Relaxed structures: Hf5S8

In Hf5S8, one S atom in 16 (3-fold site) was replaced by Cl or Br. All runs used one cell of 26 atoms, in which the atoms and the lattice relaxed.

Cl substituting for S (3-fold site) in Hf5S8 (R-3m), 1 in 16, relaxed in r2SCAN (VASP):
{"group": "R3m", "cell": {"a": 7.179, "c": 35.436}, "sites": [["Cl", "3a", 0, 0, 0.1242], ["Hf", "3a", 0, 0, 0.2495], ["Hf", "3a", 0, 0, 0.4943], ["Hf", "3a", 0, 0, 0.749], ["Hf", "3a", 0, 0, 0.9971], ["Hf", "9b", 0.1675, 0.335, 0.5841], ["Hf", "9b", 0.1805, 0.361, 0.0839], ["S", "3a", 0, 0, 0.3726], ["S", "3a", 0, 0, 0.6245], ["S", "3a", 0, 0, 0.8765], ["S", "9b", 0.1679, 0.3357, 0.2075], ["S", "9b", 0.1699, 0.3399, 0.7091], ["S", "9b", 0.1707, 0.3414, 0.9595], ["S", "9b", 0.1741, 0.3482, 0.46]]}

Cl substituting for S (3-fold site) in Hf5S8 (R-3m), 1 in 16, relaxed in PBEsol (VASP):
{"group": "R3m", "cell": {"a": 7.075, "c": 35.194}, "sites": [["Cl", "3a", 0, 0, 0.1251], ["Hf", "3a", 0, 0, 0.2497], ["Hf", "3a", 0, 0, 0.4975], ["Hf", "3a", 0, 0, 0.7494], ["Hf", "3a", 0, 0, 0.9982], ["Hf", "9b", 0.1674, 0.3348, 0.5838], ["Hf", "9b", 0.1767, 0.3534, 0.0833], ["S", "3a", 0, 0, 0.3725], ["S", "3a", 0, 0, 0.6251], ["S", "3a", 0, 0, 0.8753], ["S", "9b", 0.0032, 0.5016, 0.8734], ["S", "9b", 0.1667, 0.3334, 0.7077], ["S", "9b", 0.1715, 0.3431, 0.9602], ["S", "9b", 0.173, 0.3459, 0.4605]]}

Br substituting for S (3-fold site) in Hf5S8 (R-3m), 1 in 16, relaxed in r2SCAN (VASP):
{"group": "R3m", "cell": {"a": 7.195, "c": 35.473}, "sites": [["Br", "3a", 0, 0, 0.1283], ["Hf", "3a", 0, 0, 0.2495], ["Hf", "3a", 0, 0, 0.494], ["Hf", "3a", 0, 0, 0.7488], ["Hf", "3a", 0, 0, 0.997], ["Hf", "9b", 0.1676, 0.3352, 0.5843], ["Hf", "9b", 0.1816, 0.3632, 0.0832], ["S", "3a", 0, 0, 0.3717], ["S", "3a", 0, 0, 0.6245], ["S", "3a", 0, 0, 0.8767], ["S", "9b", 0.1686, 0.3372, 0.2078], ["S", "9b", 0.17, 0.34, 0.7089], ["S", "9b", 0.1707, 0.3414, 0.9595], ["S", "9b", 0.1736, 0.3472, 0.4595]]}

Br substituting for S (3-fold site) in Hf5S8 (R-3m), 1 in 16, relaxed in PBEsol (VASP):
{"group": "R3m", "cell": {"a": 7.089, "c": 35.225}, "sites": [["Br", "3a", 0, 0, 0.1293], ["Hf", "3a", 0, 0, 0.2498], ["Hf", "3a", 0, 0, 0.4973], ["Hf", "3a", 0, 0, 0.7492], ["Hf", "3a", 0, 0, 0.998], ["Hf", "9b", 0.1675, 0.3351, 0.584], ["Hf", "9b", 0.1777, 0.3554, 0.0827], ["S", "3a", 0, 0, 0.3716], ["S", "3a", 0, 0, 0.625], ["S", "3a", 0, 0, 0.8755], ["S", "9b", 0.002, 0.501, 0.8737], ["S", "9b", 0.1667, 0.3335, 0.7075], ["S", "9b", 0.1715, 0.3431, 0.9602], ["S", "9b", 0.1725, 0.3449, 0.4601]]}
